Relaxed crystal structures

Ba2SnSb3 (Pnma), relaxed in r2SCAN+rVV10:
{"group": "Pnma", "cell": {"a": 8.418, "b": 5.12, "c": 19.907}, "sites": [["Ba", "4c", 0.1133, 0.25, 0.0883], ["Ba", "4c", 0.1223, 0.25, 0.2968], ["Sn", "4c", 0.4253, 0.25, 0.9335], ["Sb", "4c", 0.0855, 0.25, 0.813], ["Sb", "4c", 0.1868, 0.25, 0.6778], ["Sb", "4c", 0.2163, 0.25, 0.4798]]}

Ba2SnSb3 (Pm), relaxed in r2SCAN+rVV10:
{"group": "Pm", "cell": {"a": 5.339, "b": 4.377, "c": 9.224, "beta": 101.77}, "sites": [["Ba", "1b", 0.588, 0.5, 0.203], ["Ba", "1a", 0.4658, 0, 0.7726], ["Sb", "1a", 0.0492, 0, 0.1025], ["Sb", "1b", 1.0084, 0.5, 0.882], ["Sb", "1a", 0.8651, 0, 0.5135], ["Sn", "1b", 0.1815, 0.5, 0.4582]]}

Hf2GaSb3 (P-4m2), relaxed in r2SCAN+rVV10:
{"group": "P-4m2", "cell": {"a": 3.892, "c": 8.653}, "sites": [["Hf", "2g", 0, 0.5, 0.2604], ["Ga", "1a", 0, 0, 0], ["Sb", "1b", 0.5, 0.5, 0], ["Sb", "2g", 0, 0.5, 0.615]]}

Hf2SnSb3 (Pmn21), relaxed in r2SCAN+rVV10:
{"group": "Pmn2_1", "cell": {"a": 3.957, "b": 7.316, "c": 9.694}, "sites": [["Hf", "2a", 0, -0.0094, 0.342], ["Hf", "2a", 0, 0.4892, 0.1679], ["Sb", "2a", 0, 0.8177, 0.657], ["Sb", "2a", 0, 0.323, 0.8571], ["Sb", "2a", 0, 0.8763, 0.0491], ["Sn", "2a", 0, 0.3848, 0.4576]]}

Hf2GaSbP2 (P-4m2), relaxed in r2SCAN+rVV10:
{"group": "P-4m2", "cell": {"a": 3.707, "c": 8.195}, "sites": [["Hf", "2g", 0, 0.5, 0.2954], ["Ga", "1a", 0, 0, 0], ["Sb", "1b", 0.5, 0.5, 0], ["P", "2g", 0, 0.5, 0.6217]]}

HfSiP (P4/nmm), relaxed in r2SCAN+rVV10:
{"group": "P4/nmm", "origin": 2, "cell": {"a": 3.506, "c": 8.09}, "sites": [["Hf", "2c", 0.25, 0.25, 0.2736], ["Si", "2a", 0.75, 0.25, 0], ["P", "2c", 0.25, 0.25, 0.6148]]}
